Relaxed structures: amorphous Zr73Si20Ni7

A learned potential made each cell by melting and quenching, and DFT then relaxed it at 0 K.

A cell of the glass, with its volume free (7 Ni, 20 Si and 73 Zr atoms), relaxed in r2SCAN:
100
Lattice="12.6761 0 0 0 12.6761 0 0 0 12.6761" pbc="T T T"
Si 4.467 7.755 0.454
Si 0.164 6.369 0.591
Zr 10.737 1.364 0.802
Si 6.22 1.715 0.941
Zr 5.882 10.305 0.858
Zr 8.128 12.331 0.863
Si 9.668 3.824 1.057
Zr 10.091 6.632 1.119
Zr 7.033 4.728 1.18
Zr 0.269 9.085 1.205
Si 1.303 11.897 1.178
Zr 3.699 0.481 1.35
Si 2.404 3.271 1.447
Zr 3.155 9.764 1.546
Zr 12.415 3.954 1.846
Zr 2.646 6.196 1.917
Zr 8.193 9.164 2.159
Zr 11.555 11.528 2.347
Si 10.771 8.849 2.65
Zr 8.187 2.167 2.811
Ni 7.964 6.51 2.786
Zr 5.651 7.561 2.825
Zr 0.908 1.354 2.886
Zr 4.786 3.248 2.853
Zr 6.159 12.645 3.167
Ni 4.478 10.832 3.328
Ni 10.724 1.515 3.382
Si 1.727 8.393 3.383
Zr 12.292 6.604 3.477
Zr 9.993 4.561 3.748
Zr 9.147 11.822 3.837
Zr 1.834 11.257 3.877
Zr 1.808 4.087 4.262
Si 4.229 5.76 4.342
Zr 3.642 0.988 4.58
Zr 7.011 4.816 4.577
Zr 6.744 9.916 4.608
Si 12.052 2.773 4.718
Zr 9.478 7.554 4.682
Zr 12.275 9.506 4.826
Si 6.321 2.176 4.992
Zr 3.799 8.809 5.19
Zr 11.942 12.67 5.342
Si 4.65 11.39 5.619
Zr 1.656 6.882 5.696
Zr 9.212 2.572 5.823
Zr 6.652 7.467 5.835
Zr 4.161 3.419 6.043
Zr 7.331 12.546 6.107
Zr 11.957 4.846 6.449
Zr 9.232 10.121 6.511
Zr 1.547 1.841 6.612
Ni 1.179 9.039 6.952
Si 1.887 4.527 7.121
Zr 8.888 5.612 7.112
Zr 2.253 11.4 7.071
Si 11.62 2.16 7.194
Zr 4.373 6.022 7.183
Si 11.933 10.715 7.328
Zr 6.665 3.5 7.48
Zr 11.418 7.898 7.451
Zr 4.993 0.7 7.644
Zr 5.819 10.055 7.69
Zr 9.858 0.208 7.812
Ni 8.508 8.228 7.891
Zr 3.327 8.537 8.538
Si 7.579 11.766 8.755
Zr 0.026 0.173 8.924
Ni 7.646 1.434 8.987
Zr 9.773 3.261 8.975
Si 11.298 5.552 8.983
Zr 1.26 6.381 9.005
Zr 6.427 7.327 9.095
Zr 0.397 3.296 9.238
Zr 3.651 3.931 9.152
Si 3.97 11.356 9.217
Zr 10.262 10.083 9.439
Zr 0.691 9.709 9.496
Zr 2.938 1.151 9.846
Si 5.652 2.233 9.862
Zr 9.201 6.902 10.098
Zr 6.925 4.634 10.337
Si 11.288 1.679 10.817
Zr 7.57 9.84 10.82
Zr 9.233 12.469 10.84
Zr 4.843 9.303 10.887
Zr 4.275 6.192 10.98
Zr 11.755 7.63 10.959
Zr 5.781 12.524 11.074
Zr 2.593 11.301 11.548
Zr 11.349 4.365 11.584
Zr 1.748 4.684 11.681
Zr 2.035 7.946 11.72
Zr 12.192 11.542 11.723
Zr 8.121 2.38 11.752
Ni 8.856 5.063 11.912
Zr 4.486 3.152 12.17
Zr 0.991 1.714 12.289
Zr 7.057 7.327 12.429
Zr 9.972 9.81 12.654

A cell of the glass, with its volume free (7 Ni, 20 Si and 73 Zr atoms), relaxed in r2SCAN:
100
Lattice="12.6892 0 0 0 12.6892 0 0 0 12.6892" pbc="T T T"
Zr 4.238 3.598 0.214
Zr 3.227 0.666 0.529
Zr 9.134 7.664 0.452
Zr 3.486 9.174 0.635
Zr 7.295 4.255 0.803
Zr 0.054 12.67 0.935
Zr 7.265 11.306 0.99
Ni 4.707 11.448 1.143
Zr 1.22 3.345 1.151
Zr 2.455 6.241 1.408
Zr 0.283 8.63 1.401
Zr 9.264 1.048 1.563
Zr 5.635 7.112 1.64
Zr 10.447 10.503 1.555
Zr 10.377 4.496 1.833
Ni 12.46 5.972 2.132
Ni 7.738 9.028 2.109
Si 11.663 2.085 2.234
Zr 5.913 1.084 2.592
Si 3.469 2.343 2.607
Si 10.834 7.477 2.793
Si 0.698 10.839 2.875
Ni 1.23 1.695 3.132
Zr 8.125 6.082 3.086
Si 7.724 3.214 3.158
Zr 5.255 4.391 3.225
Zr 5.646 10.166 3.213
Zr 2.99 12.414 3.466
Zr 2.718 8.982 3.575
Zr 8.372 11.894 3.834
Zr 11.522 12.559 3.943
Si 3.615 6.428 3.993
Zr 12.504 3.938 4.052
Zr 0.901 6.646 4.212
Zr 8.988 8.875 4.33
Zr 9.961 2.82 4.422
Zr 2.399 3.959 4.513
Zr 5.849 7.631 4.84
Zr 12.229 9.241 4.768
Si 5.648 12.275 4.895
Ni 1.53 11.087 5.101
Zr 10.576 6.058 5.176
Zr 4.434 2.078 5.327
Zr 7.415 1.629 5.47
Zr 7.152 4.689 5.607
Zr 0.582 1.729 5.825
Si 10.113 10.948 5.816
Zr 3.934 10.394 6.114
Si 2.707 0.112 6.299
Zr 7.33 10.434 6.304
Zr 4.326 5.089 6.506
Zr 2.67 7.571 6.604
Zr 10.201 0.939 6.658
Si 11.309 3.505 6.748
Si 12.568 7.254 6.734
Ni 9.078 3.909 6.863
Zr 7.982 7.252 6.898
Zr 12.5 11.793 6.905
Zr 0.936 4.76 7.321
Si 5.281 8.467 7.327
Zr 10.371 8.789 7.391
Ni 7.838 0.015 7.562
Zr 5.203 0.003 7.731
Zr 2.818 2.382 8.01
Zr 6.301 2.925 7.991
Zr 0.741 9.591 8.096
Zr 10.62 5.803 8.209
Si 8.098 5.045 8.67
Zr 12.424 1.849 8.82
Zr 9.923 11.386 8.788
Si 2.99 6.009 8.88
Zr 2.511 11.964 8.89
Zr 5.797 6.455 9.022
Zr 6.638 10.038 9.029
Zr 9.451 2.67 9.171
Zr 0.554 7.023 9.485
Si 4.354 4.153 9.569
Zr 3.438 8.866 9.641
Si 12.551 11.763 9.71
Zr 8.719 7.749 9.916
Zr 7.48 0.41 9.986
Si 12.028 4.425 9.959
Zr 4.335 1.493 10.349
Zr 6.772 3.733 10.698
Zr 1.846 4.1 10.768
Zr 11.44 9.303 11.084
Zr 4.773 11.36 11.149
Zr 1.215 1.104 11.186
Zr 9.555 5.068 11.232
Zr 10.572 0.021 11.411
Zr 8.675 10.357 11.376
Zr 4.11 6.351 11.51
Zr 1.549 10.73 11.562
Si 7.006 6.337 11.757
Si 1.634 7.912 11.813
Zr 6.156 8.854 11.844
Si 8.81 2.377 11.872
Zr 11.512 2.8 12.124
Zr 12.318 5.997 12.287
Zr 6.264 1.262 12.501

A cell of the glass, with its volume free (7 Ni, 20 Si and 73 Zr atoms), relaxed in r2SCAN:
100
Lattice="12.6632 0 0 0 12.6632 0 0 0 12.6632" pbc="T T T"
Si 4.79 5.39 0.049
Ni 6.82 6.952 0.036
Zr 10.862 3.747 0.116
Zr 0.819 8.26 0.129
Zr 2.1 11.306 0.059
Zr 10.033 0.509 0.47
Zr 0.093 1.202 0.509
Zr 1.968 4.6 0.511
Zr 3.953 7.831 0.661
Si 4.243 0.374 1.139
Si 9.661 10.557 1.139
Si 12.21 5.986 1.183
Zr 9.22 6.293 1.313
Zr 4.822 3.071 1.418
Zr 5.018 10.533 1.544
Zr 7.462 9.043 1.901
Zr 8.087 3.164 2.033
Zr 12.386 11.302 2.018
Zr 7.421 12.598 1.995
Zr 11.198 8.488 2.113
Si 2.245 9.431 2.055
Ni 3.747 5.632 2.313
Zr 2.144 1.572 2.416
Zr 6.131 6.145 2.447
Zr 10.642 1.804 3.038
Zr 0.288 3.802 3.042
Zr 1.535 6.86 3.028
Zr 2.855 11.682 3.341
Zr 10.778 5.264 3.54
Zr 9.682 11.407 3.724
Zr 5.171 0.967 3.897
Si 5.92 3.7 3.855
Zr 4.112 8.751 3.873
Zr 3.106 3.702 4.02
Zr 9.156 8.059 4.152
Zr 0.732 9.699 4.339
Zr 6.665 10.543 4.354
Zr 0.164 0.26 4.534
Zr 8.006 5.203 4.669
Si 11.783 7.538 4.689
Zr 8.05 1.763 4.784
Si 6.515 7.694 4.842
Ni 0.938 2.619 5.4
Zr 4.488 5.89 5.398
Si 4.349 11.174 5.545
Si 10.319 0.531 5.66
Zr 11.021 3.212 5.846
Zr 0.712 5.552 5.773
Si 2.462 7.839 5.822
Zr 2.864 0.735 6.226
Zr 10.925 10.559 6.252
Ni 5.775 0.491 6.378
Zr 5.825 3.066 6.473
Zr 7.921 11.78 6.681
Zr 10.236 6.256 6.759
Zr 8.358 8.879 6.764
Zr 2.754 3.576 7.024
Si 8.511 3.907 6.983
Zr 5.029 8.727 6.995
Zr 2.095 10.471 6.975
Zr 0.033 8.483 7.095
Zr 6.965 6.23 7.406
Zr 12.436 0.605 7.489
Zr 9.075 1.441 7.951
Zr 4.798 11.497 8.188
Zr 0.233 3.704 8.349
Si 4.759 4.871 8.254
Zr 2.584 6.646 8.291
Si 12.404 6.304 8.394
Si 12.227 10.827 8.828
Si 1.991 1.721 8.979
Ni 8.26 7.634 9.022
Zr 4.758 1.698 9.154
Zr 10.305 3.864 9.232
Zr 9.58 11.41 9.329
Zr 7.03 3.767 9.439
Zr 10.657 8.374 9.371
Zr 6.856 9.699 9.438
Si 7.049 12.649 9.554
Zr 2.039 11.836 9.726
Zr 0.872 8.67 9.959
Zr 2.857 4.208 10.169
Zr 11.886 0.916 10.293
Zr 3.746 9.238 10.257
Zr 5.54 6.652 10.351
Zr 8.946 5.886 10.663
Zr 8.879 1.812 10.9
Zr 12.633 5.807 10.944
Si 2.615 6.801 11.122
Si 0.513 3.188 11.215
Ni 4.906 3.578 11.338
Zr 4.828 11.743 11.263
Zr 11.593 10.651 11.693
Zr 2.851 1.599 11.759
Zr 8.845 8.607 11.853
Si 6.049 9.121 12.002
Zr 7.838 11.345 11.954
Zr 6.291 1.432 12.098
Ni 11.045 7.399 12.109
Zr 7.36 4.359 12.414

A cell of the glass, with its volume free (7 Ni, 20 Si and 73 Zr atoms), relaxed in r2SCAN:
100
Lattice="12.6641 0 0 0 12.6641 0 0 0 12.6641" pbc="T T T"
Zr 3.184 0.913 0.246
Zr 3.892 9.071 0.313
Zr 7.659 8.339 0.448
Zr 1.5 3.63 0.578
Zr 9.734 5.749 0.944
Zr 8.118 12.556 0.938
Zr 5.238 3.648 1.094
Zr 0.792 10.641 1.285
Ni 12.117 5.157 1.421
Zr 1.421 7.099 1.417
Zr 10.991 8.704 1.376
Zr 11.158 2.662 1.641
Si 0.952 1 2.09
Zr 10.925 12.232 2.071
Zr 5.663 0.553 2.223
Zr 5.115 6.848 2.176
Si 8.953 10.25 2.35
Si 3.119 4.898 2.411
Zr 3.307 11.758 2.448
Si 7.331 5.175 2.464
Zr 6.145 10.093 2.519
Zr 7.896 2.535 2.725
Zr 8.319 7.726 3.19
Zr 3.328 1.96 3.494
Zr 3.069 9.324 3.467
Zr 11.658 6.547 3.612
Si 0.432 8.713 3.556
Zr 0.822 3.738 3.65
Si 10.152 1.705 3.948
Zr 9.728 4.608 3.91
Ni 12.332 1.434 3.953
Zr 0.57 11.472 4.09
Zr 5.245 4.262 4.161
Zr 8.296 12.277 4.167
Zr 10.662 9.819 4.533
Zr 2.237 6.535 4.574
Si 6.3 1.614 4.854
Zr 5.148 8.199 4.962
Zr 5.382 11.556 5.013
Ni 2.921 11.571 5.211
Si 9.659 7.429 5.42
Zr 7.286 6.074 5.589
Zr 1.419 0.949 5.735
Si 0.057 5.228 5.74
Ni 1.542 9.479 5.771
Zr 8.62 2.817 5.859
Zr 7.709 9.646 5.895
Zr 10.893 0.15 6.027
Si 4.424 5.882 6.286
Zr 12.186 7.875 6.42
Zr 2.555 3.845 6.488
Zr 4.349 1.072 6.761
Ni 4.445 9.903 6.763
Si 12.424 10.686 6.765
Zr 12.191 2.848 7.015
Zr 10.179 5.277 7.046
Zr 7.681 0.407 7.11
Zr 5.928 3.666 7.147
Zr 2.803 7.906 7.375
Zr 2.463 11.18 7.766
Zr 5.823 7.667 7.879
Zr 8.895 7.909 8.047
Si 2.036 1.745 8.142
Zr 0.806 5.792 8.246
Zr 10.031 10.807 8.232
Si 7.541 5.529 8.323
Zr 5.915 11.329 8.369
Zr 0.195 12.498 8.89
Si 6.061 1.552 8.962
Ni 3.99 2.808 8.974
Zr 8.556 3.054 8.983
Si 11.185 6.933 9.013
Zr 3.734 5.421 9.102
Zr 0.141 9.165 9.136
Si 11.327 4.313 9.271
Zr 10.745 1.284 9.435
Zr 4.207 9.731 9.88
Zr 3.56 0.438 10.004
Zr 1.225 3.355 10.11
Zr 7.761 9.895 10.289
Zr 8.221 0.159 10.404
Zr 6.075 4.232 10.352
Zr 9.02 5.696 10.603
Zr 2.32 7.649 10.653
Zr 5.924 7.427 10.776
Zr 10.078 8.389 11.03
Zr 1.859 10.926 11.177
Si 3.694 3.172 11.372
Zr 11.158 11.156 11.358
Zr 12.384 6.127 11.457
Zr 11.188 3.494 11.736
Zr 5.941 1.5 11.777
Si 0.106 8.825 11.944
Zr 0.313 0.847 12.051
Si 10.25 0.954 12.237
Zr 5.621 11.318 12.19
Zr 8.33 3.125 12.346
Zr 3.783 5.831 12.347
Si 6.921 5.626 12.585
Ni 9.044 10.427 12.633

A cell of the glass, with its volume free (7 Ni, 20 Si and 73 Zr atoms), relaxed in r2SCAN:
100
Lattice="12.6915 0 0 0 12.6915 0 0 0 12.6915" pbc="T T T"
Zr 4.153 10.986 0.109
Ni 3.193 5.354 0.219
Zr 4.015 7.671 0.212
Si 11.835 10.517 0.158
Zr 12.141 0.59 0.499
Zr 11.181 3.697 0.713
Zr 9.234 11.409 0.846
Zr 6.777 0.849 0.944
Ni 4.202 1.505 0.969
Si 8.193 3.523 1.075
Zr 1.787 3.286 1.174
Zr 5.337 3.81 1.186
Zr 0.897 6.522 1.193
Zr 1.604 9.751 1.171
Zr 2.209 0.081 1.667
Zr 11.24 8.435 1.946
Zr 7.885 8.647 1.997
Zr 6.442 6.32 2.199
Si 6.631 11.032 2.157
Zr 9.652 5.762 2.274
Zr 9.738 1.279 2.447
Zr 4.216 9.133 2.836
Zr 11.99 11.413 2.889
Zr 3.194 5.848 2.982
Zr 0.039 1.747 3.219
Zr 4.024 2.262 3.438
Zr 4.384 12.028 3.47
Zr 7.872 3.565 3.748
Si 10.73 3.437 3.789
Zr 9.157 10.806 3.781
Si 1.845 10.97 3.83
Zr 7.112 0.603 3.884
Zr 12.405 5.612 3.918
Si 1.767 3.727 4.039
Si 5.365 4.647 4.005
Zr 1.12 8.367 4.091
Si 11.156 9.166 4.578
Zr 8.784 7.465 4.673
Zr 6.425 10.045 4.904
Zr 4.811 7.178 5.24
Zr 10.335 0.896 5.292
Zr 1.987 0.735 5.431
Ni 6.054 2.797 5.36
Zr 3.715 3.629 6.008
Zr 9.878 4.695 5.965
Zr 3.385 10.309 5.994
Zr 12.551 11.059 5.958
Si 8.003 12.019 6.04
Zr 0.027 3.194 6.063
Zr 5.107 0.345 6.168
Zr 6.915 5.2 6.313
Zr 1.833 6.323 6.385
Zr 11.8 7.515 6.624
Si 7.028 8.144 6.815
Zr 9.407 9.661 6.803
Zr 7.654 1.966 7.167
Si 9.093 6.856 7.39
Si 10.332 2.482 7.47
Si 4.103 5.749 7.586
Si 1.741 11.75 7.832
Zr 4.665 8.411 8.199
Zr 9.746 12.482 8.151
Zr 12.506 0.962 8.275
Zr 1.645 9.108 8.276
Zr 6.869 10.809 8.296
Zr 11.803 4.549 8.445
Ni 6.125 6.264 8.375
Zr 2.006 4.085 8.548
Si 5.745 0.728 8.738
Zr 2.961 1.325 8.703
Zr 5.274 3.477 8.661
Zr 11.977 10.364 8.808
Si 0.569 6.739 8.939
Zr 8.403 4.658 8.981
Zr 4.163 11.159 9.291
Zr 10.597 7.078 9.702
Zr 7.601 7.862 9.663
Zr 9.326 10.109 9.882
Zr 3.021 6.622 10.023
Zr 10.173 2.422 10.18
Zr 7.848 0.278 10.473
Zr 0.522 2.315 10.848
Ni 5.176 8.788 10.762
Zr 1.487 11.726 10.841
Zr 11.035 12.327 10.831
Ni 10.756 4.666 10.88
Zr 5.716 5.64 10.933
Si 2.859 9.295 10.888
Zr 4.827 0.727 11.248
Zr 3.529 3.444 11.213
Zr 7.078 2.997 11.295
Zr 0.626 5.151 11.272
Zr 0.207 8.429 11.353
Zr 6.857 10.446 11.856
Ni 2.405 1.13 12.019
Zr 8.564 5.644 12.063
Zr 9.531 8.645 12.219
Si 6.765 7.737 12.343
Si 9.372 1.347 12.522
Si 11.199 6.467 12.482

A cell of the glass, with its volume free (7 Ni, 20 Si and 73 Zr atoms), relaxed in r2SCAN:
100
Lattice="12.6554 0 0 0 12.6554 0 0 0 12.6554" pbc="T T T"
Zr 9.061 11.424 0.036
Si 2.415 3.154 0.09
Zr 8.597 3.789 0.26
Zr 8.081 8.797 0.361
Zr 11.637 9.201 0.43
Zr 6.817 1.4 0.619
Si 12.2 6.333 0.978
Zr 1.812 7.893 1
Zr 5.845 11.095 1.024
Si 6.161 4.018 1.403
Zr 4.026 5.735 1.429
Si 11.874 11.78 1.45
Zr 1.187 1.081 1.675
Zr 10.082 1.302 1.747
Si 3.472 9.842 1.867
Si 10.043 7.594 1.965
Ni 3.343 12.118 2.031
Zr 5.571 8.132 2.104
Zr 4.01 2.541 2.152
Zr 1.33 4.679 2.304
Zr 7.706 6.095 2.322
Si 7.932 12.398 2.48
Zr 10.442 4.934 2.735
Si 12.088 2.772 2.775
Zr 9.991 10.368 2.838
Zr 1.026 10.437 2.988
Zr 7.78 2.735 3.231
Zr 5.351 0.331 3.463
Zr 12.371 7.602 3.474
Zr 7.088 10.041 3.839
Zr 11.847 0.131 4.029
Zr 5.246 4.719 4.043
Zr 3.314 7.431 4.021
Si 2.448 0.15 4.052
Ni 2.806 4.676 4.398
Ni 12.401 4.681 4.474
Zr 9.061 7.95 4.54
Zr 3.943 10.405 4.54
Ni 3.715 2.225 4.634
Si 6.32 7.251 4.777
Zr 1.072 2.39 4.962
Zr 10.318 2.901 5.045
Zr 8.681 0.193 5.06
Zr 7.923 4.941 5.319
Si 1.364 8.972 5.295
Zr 11.342 10.059 5.424
Si 6.158 11.766 5.644
Zr 6.041 2.157 5.935
Zr 1.303 6.135 5.882
Zr 10.872 6.321 5.953
Zr 1.164 11.619 6.259
Zr 3.706 0.167 6.695
Zr 11.33 0.908 6.819
Zr 3.189 3.618 6.831
Zr 4.662 6.249 6.805
Zr 5.819 9.27 6.775
Zr 8.55 10.453 6.88
Ni 10.266 8.574 7.411
Zr 3.099 9.146 7.44
Zr 12.315 3.847 7.455
Si 9.43 4.607 7.472
Si 1.355 1.59 7.613
Zr 8.508 2.06 7.643
Zr 7.881 7.196 7.558
Zr 0.14 8.659 7.89
Zr 6.537 12.338 8.145
Zr 6.645 4.283 8.314
Zr 11.431 11.169 8.385
Zr 1.769 6.113 8.705
Zr 4.894 1.848 9.032
Zr 10.699 6.433 8.998
Si 4.063 4.636 9.218
Zr 1.565 12.037 9.422
Zr 9.309 12.494 9.393
Zr 5.277 7.109 9.52
Zr 11.971 1.678 9.671
Zr 7.017 9.738 9.735
Zr 4.294 11.144 9.865
Zr 2.147 2.883 9.957
Zr 9.811 3.631 10.045
Si 12.548 4.516 10.082
Zr 2.456 8.64 10.331
Zr 10.065 9.255 10.332
Ni 7.501 2.416 10.443
Ni 7.821 5.145 10.408
Si 8.139 7.368 10.375
Si 0.039 9.932 10.539
Zr 12.617 7.158 11.037
Zr 6.731 12.512 11.009
Zr 5.184 3.561 11.502
Zr 11.584 12.205 11.523
Si 1.148 1.043 11.636
Zr 2.584 5.673 11.562
Si 9.417 1.4 11.683
Zr 4.554 8.864 12.097
Zr 3.794 0.68 12.237
Zr 9.892 6.218 12.187
Zr 6.447 6.286 12.299
Zr 1.844 10.96 12.512
Zr 12.107 3.483 12.566
